Relaxed surfaces of TaOBr3 (P42/mnm)

Miller indices refer to the conventional cell with roughly a = 11.6 Å, c = 3.8 Å. A slab's termination, or an adsorbate's site, needn't be the most stable one. Unless it was free, the lattice is the bulk crystal's, which may come from another functional.

A (110) slab (24 Br, 8 O and 8 Ta atoms), relaxed in r2SCAN+rVV10:
40
Lattice="3.8088 0 0 0 16.4532 0 0 0 30.356" pbc="T T F"
Br 0 1.86 7.43
Br 0 14.594 7.43
Ta 0 0 8.996
O 1.904 0 9.199
Br 1.904 4.648 9.195
Br 1.904 11.805 9.195
Br 1.904 8.227 9.329
Br 0 1.761 11.045
Br 0 14.692 11.045
Ta 1.904 6.176 11.084
O 0 6.376 11.095
O 0 10.077 11.095
Ta 1.904 10.277 11.084
Br 1.904 8.227 12.843
O 1.904 0 12.891
Br 1.904 4.596 12.928
Br 1.904 11.857 12.928
Ta 0 0 13.094
Br 0 1.852 14.666
Br 0 14.601 14.666
Br 0 6.374 15.69
Br 0 10.079 15.69
Ta 0 8.227 17.262
Br 1.904 3.631 17.428
Br 1.904 12.822 17.428
Br 1.904 0 17.513
O 1.904 8.227 17.465
O 0 1.851 19.261
Ta 1.904 2.05 19.272
Br 0 6.465 19.311
Br 0 9.988 19.311
Ta 1.904 14.403 19.272
O 0 14.602 19.261
Br 1.904 0 21.027
Br 1.904 3.579 21.161
O 1.904 8.227 21.157
Br 1.904 12.875 21.161
Ta 0 8.227 21.36
Br 0 6.367 22.926
Br 0 10.086 22.926

A (310) slab (36 Br, 12 O and 12 Ta atoms), relaxed in r2SCAN+rVV10:
60
Lattice="3.8088 0 0 0 36.7905 0 0 0 26.7045" pbc="T T F"
Br 1.904 19.281 7.46
Br 1.904 0.45 7.865
Br 0 3.944 8.262
Br 0 15.046 8.434
Br 1.904 33.039 8.584
Br 1.904 22.517 9.068
O 0 35.328 9.375
Ta 1.904 35.342 9.379
Ta 1.904 19.916 9.806
Br 0 7.282 9.95
O 0 20.095 9.898
Br 0 29.242 10.311
Ta 0 4.91 10.492
Br 0 11.306 10.463
Ta 0 13.737 10.484
O 1.904 13.735 10.478
Br 1.904 25.856 10.493
O 1.904 4.831 10.677
Br 1.904 17.717 10.839
O 0 23.473 11.433
Br 0 2.403 11.484
Ta 1.904 23.652 11.519
Br 1.904 35.83 11.753
Br 0 32.498 12.097
Br 1.904 21.053 12.26
Br 0 14.87 12.627
Ta 0 30.116 12.578
Br 1.904 8.856 12.834
O 1.904 30.022 12.757
Br 0 5.506 13.136
Br 0 27.605 13.569
O 1.904 3.09 13.948
Br 1.904 24.255 13.87
Ta 0 2.995 14.126
Br 0 18.241 14.077
Br 1.904 12.059 14.444
Br 0 0.614 14.607
Br 1.904 34.071 14.951
Ta 1.904 9.46 15.185
Br 0 30.709 15.221
O 0 9.639 15.272
Br 1.904 15.394 15.866
O 1.904 28.28 16.028
Br 1.904 7.256 16.212
Ta 0 19.374 16.22
O 1.904 19.376 16.227
Br 0 21.805 16.241
Ta 0 28.202 16.212
Br 0 3.869 16.394
O 0 13.016 16.807
Br 0 25.829 16.755
Ta 1.904 13.195 16.898
O 0 34.574 17.33
Ta 1.904 34.56 17.325
Br 1.904 10.595 17.637
Br 1.904 0.072 18.12
Br 0 18.066 18.27
Br 0 29.167 18.442
Br 1.904 32.662 18.839
Br 1.904 13.831 19.244

A (100) slab (12 Br, 4 O and 4 Ta atoms), relaxed in r2SCAN+rVV10 with the first 10 atoms held:
20
Lattice="3.8088 0 0 0 11.6342 0 0 0 24.0458" pbc="T T F"
Br 0 10.39 10.074
Ta 1.904 4.371 10.577
O 0 4.516 10.722
Br 1.904 1.949 10.779
Br 1.904 7.065 10.775
Br 1.904 4.569 13.271
O 0 7.118 13.324
Br 1.904 9.685 13.267
Ta 1.904 7.263 13.469
Br 0 1.244 13.972
Br 0 0.864 6.509
Br 0 8.165 6.589
O 1.904 10.352 7.623
Ta 0 10.353 7.661
Br 1.904 4.607 8.156
Br 1.904 7.027 15.889
Ta 0 1.282 16.385
O 1.904 1.282 16.423
Br 0 3.469 17.457
Br 0 10.77 17.537
